Relaxed structures from a DFT study of RuCp2 adsorbed on bare Si(100), with buckled dimers (p(2×2))

They can include metastable forms and reference structures, such as a clean host or a free molecule. Learned potentials proposed many of the starting structures, and made any amorphous part.

A slab (C10H26RuSi56), relaxed in r2SCAN+rVV10 with the first 32 atoms held:
93
Lattice="10.8715 0 0 0 10.8715 0 0 0 30" pbc="T T F"
H 0.814 0.797 5.007
H 6.227 0.815 5
H 1.92 1.904 5.007
H 7.338 1.927 5
H 3.515 3.532 5.007
H 8.969 3.509 5
H 4.622 4.638 5.007
H 10.08 4.62 5
H 6.25 6.233 5.007
H 0.791 6.251 5
H 7.356 7.339 5.007
H 1.903 7.362 5
H 3.533 8.945 5
H 8.951 8.968 5.007
H 4.644 10.056 5
H 10.057 10.074 5.007
Si 0 0 5.929
Si 5.436 0 5.929
Si 2.718 2.718 5.929
Si 8.154 2.718 5.929
Si 0 5.436 5.929
Si 5.436 5.436 5.929
Si 2.718 8.154 5.929
Si 8.154 8.154 5.929
Si 4.077 1.359 7.287
Si 9.513 1.359 7.287
Si 1.359 4.077 7.287
Si 6.795 4.077 7.287
Si 4.077 6.795 7.287
Si 9.513 6.795 7.287
Si 1.359 9.513 7.287
Si 6.795 9.513 7.287
Si 8.143 0.011 8.643
Si 5.473 2.681 8.639
Si 10.836 2.759 8.644
Si 8.164 5.426 8.647
Si 2.703 5.451 8.645
Si 0.052 8.103 8.639
Si 5.395 8.19 8.643
Si 2.728 10.862 8.648
Si 1.353 1.39 9.918
Si 4.092 4.062 9.903
Si 6.765 6.802 9.917
Si 9.541 9.486 9.889
Si 6.809 1.346 10.085
Si 9.508 4.104 10.091
Si 1.378 6.777 10.109
Si 4.051 9.519 10.09
Si 2.7 2.759 11.245
Si 5.396 5.455 11.243
Si 8.161 8.151 11.217
Si 0.003 10.866 11.218
Si 5.428 -0.001 11.476
Si 8.157 2.727 11.476
Si 0.004 5.432 11.521
Si 2.723 8.151 11.521
Si 9.646 1.354 12.728
Si 4.048 1.477 12.729
Si 6.678 4.107 12.727
Si 6.801 9.382 12.726
Si 1.401 3.973 12.788
Si 4.181 6.754 12.787
Si 9.52 6.953 12.764
Si 1.201 9.507 12.764
Si 1.978 0.706 13.48
Si 7.449 6.177 13.478
Si 8.856 10.171 13.479
Si 3.225 4.93 13.946
Si 4.889 3.268 14.037
Si 0.41 2.285 14.161
Si 5.87 7.746 14.157
Si 10.425 8.602 14.229
H 6.764 1.322 14.408
C 6.631 1.503 15.465
H 8.168 3.083 15.887
C 3.234 4.928 15.853
H 5.074 10.861 16.028
H 2.233 2.87 16.181
H 5.289 5.943 16.157
C 5.747 0.779 16.326
C 7.393 2.425 16.251
H 2.514 5.647 16.28
Ru 5.233 2.945 16.391
C 3.052 3.527 16.444
C 4.638 5.122 16.431
C 5.977 1.25 17.648
C 6.985 2.258 17.601
C 3.666 3.503 17.728
C 4.676 4.519 17.72
H 7.369 2.809 18.445
H 5.465 0.906 18.534
H 3.432 2.836 18.545
H 5.349 4.763 18.529

A slab (C10H26RuSi56), relaxed in r2SCAN+rVV10 with the first 32 atoms held:
93
Lattice="10.8715 0 0 0 10.8715 0 0 0 30" pbc="T T F"
H 0.814 0.797 5.007
H 6.227 0.815 5
H 1.92 1.904 5.007
H 7.338 1.927 5
H 3.515 3.532 5.007
H 8.969 3.509 5
H 4.622 4.638 5.007
H 10.08 4.62 5
H 6.25 6.233 5.007
H 0.791 6.251 5
H 7.356 7.339 5.007
H 1.903 7.362 5
H 3.533 8.945 5
H 8.951 8.968 5.007
H 4.644 10.056 5
H 10.057 10.074 5.007
Si 0 0 5.929
Si 5.436 0 5.929
Si 2.718 2.718 5.929
Si 8.154 2.718 5.929
Si 0 5.436 5.929
Si 5.436 5.436 5.929
Si 2.718 8.154 5.929
Si 8.154 8.154 5.929
Si 4.077 1.359 7.287
Si 9.513 1.359 7.287
Si 1.359 4.077 7.287
Si 6.795 4.077 7.287
Si 4.077 6.795 7.287
Si 9.513 6.795 7.287
Si 1.359 9.513 7.287
Si 6.795 9.513 7.287
Si 8.143 0.008 8.645
Si 5.47 2.676 8.642
Si 10.833 2.757 8.64
Si 2.71 5.448 8.644
Si 8.163 5.426 8.643
Si 0.043 8.12 8.642
Si 5.387 8.202 8.642
Si 2.733 10.857 8.649
Si 1.341 1.376 9.905
Si 4.085 4.05 9.915
Si 6.77 6.819 9.898
Si 9.541 9.505 9.916
Si 6.793 1.325 10.085
Si 9.497 4.093 10.087
Si 1.394 6.796 10.085
Si 4.061 9.529 10.113
Si 2.738 2.681 11.239
Si 5.439 5.431 11.227
Si 8.158 8.149 11.225
Si 0.04 10.85 11.244
Si 5.426 0.006 11.529
Si 8.132 2.709 11.463
Si 0.009 5.458 11.463
Si 2.713 8.163 11.53
Si 9.586 1.318 12.711
Si 1.402 4.004 12.71
Si 6.649 4.05 12.739
Si 9.538 6.94 12.738
Si 4.001 1.452 12.791
Si 4.241 6.796 12.77
Si 6.794 9.348 12.766
Si 1.27 9.586 12.796
Si 7.504 6.084 13.447
Si 3.479 4.721 13.487
Si 8.867 10.112 13.486
Si 0.549 2.17 13.896
Si 2.206 0.514 14.039
Si 5.011 3.116 14.184
Si 5.951 7.638 14.199
Si 10.469 8.579 14.183
H 4.149 9.725 14.62
C 3.876 9.857 15.656
C 0.405 2.31 15.774
H 2.269 8.315 15.947
H 10.248 0.27 16.125
H 10.533 3.057 16.102
H 2.449 3.329 16.135
H 5.303 0.576 16.332
C 0.179 0.939 16.407
C 1.776 2.527 16.412
C 2.905 9.079 16.367
Ru 2.353 0.354 16.467
C 4.518 10.747 16.571
C 0.732 0.959 17.719
C 1.748 1.97 17.722
C 2.958 9.486 17.725
C 3.947 10.508 17.851
H 0.46 0.32 18.547
H 2.345 9.095 18.522
H 2.383 2.238 18.554
H 4.211 0.154 18.76

A slab (C10H26RuSi56), relaxed in r2SCAN+rVV10 with the first 32 atoms held:
93
Lattice="10.8715 0 0 0 10.8715 0 0 0 30" pbc="T T F"
H 0.814 0.797 5.007
H 6.227 0.815 5
H 1.92 1.904 5.007
H 7.338 1.927 5
H 3.515 3.532 5.007
H 8.969 3.509 5
H 4.622 4.638 5.007
H 10.08 4.62 5
H 6.25 6.233 5.007
H 0.791 6.251 5
H 7.356 7.339 5.007
H 1.903 7.362 5
H 3.533 8.945 5
H 8.951 8.968 5.007
H 4.644 10.056 5
H 10.057 10.074 5.007
Si 0 0 5.929
Si 5.436 0 5.929
Si 2.718 2.718 5.929
Si 8.154 2.718 5.929
Si 0 5.436 5.929
Si 5.436 5.436 5.929
Si 2.718 8.154 5.929
Si 8.154 8.154 5.929
Si 4.077 1.359 7.287
Si 9.513 1.359 7.287
Si 1.359 4.077 7.287
Si 6.795 4.077 7.287
Si 4.077 6.795 7.287
Si 9.513 6.795 7.287
Si 1.359 9.513 7.287
Si 6.795 9.513 7.287
Si 8.142 0.008 8.645
Si 5.47 2.675 8.642
Si 10.834 2.756 8.64
Si 2.711 5.446 8.645
Si 8.164 5.426 8.643
Si 0.043 8.12 8.642
Si 5.388 8.202 8.643
Si 2.734 10.856 8.649
Si 1.343 1.376 9.905
Si 4.085 4.047 9.916
Si 6.772 6.819 9.898
Si 9.54 9.505 9.915
Si 6.793 1.324 10.085
Si 9.498 4.092 10.086
Si 1.394 6.796 10.085
Si 4.062 9.528 10.113
Si 2.742 2.676 11.244
Si 5.441 5.43 11.224
Si 8.159 8.15 11.227
Si 0.038 10.851 11.239
Si 5.427 0.004 11.53
Si 8.133 2.708 11.463
Si 0.011 5.456 11.463
Si 2.713 8.163 11.529
Si 9.586 1.316 12.711
Si 1.402 4.002 12.71
Si 6.651 4.051 12.738
Si 9.541 6.94 12.739
Si 4.004 1.444 12.799
Si 4.243 6.793 12.765
Si 6.795 9.348 12.769
Si 1.266 9.588 12.79
Si 7.506 6.086 13.447
Si 3.479 4.72 13.487
Si 8.87 10.109 13.489
Si 0.551 2.167 13.894
Si 2.205 0.507 14.044
Si 5.013 3.118 14.183
Si 5.951 7.639 14.197
Si 10.475 8.577 14.184
H 3.772 9.346 14.655
C 3.675 9.656 15.684
C 0.412 2.32 15.771
H 5.255 0.37 15.883
H 10.544 3.072 16.095
H 2.461 3.337 16.11
H 10.25 0.288 16.15
C 4.489 10.637 16.342
C 0.186 0.956 16.419
C 1.786 2.541 16.4
H 2.073 8.288 16.447
Ru 2.355 0.361 16.474
C 2.796 9.065 16.642
C 0.747 0.989 17.728
C 1.766 1.997 17.715
C 4.115 10.639 17.71
C 3.077 9.676 17.895
H 4.537 0.401 18.474
H 2.409 2.27 18.539
H 0.477 0.361 18.565
H 2.579 9.455 18.827
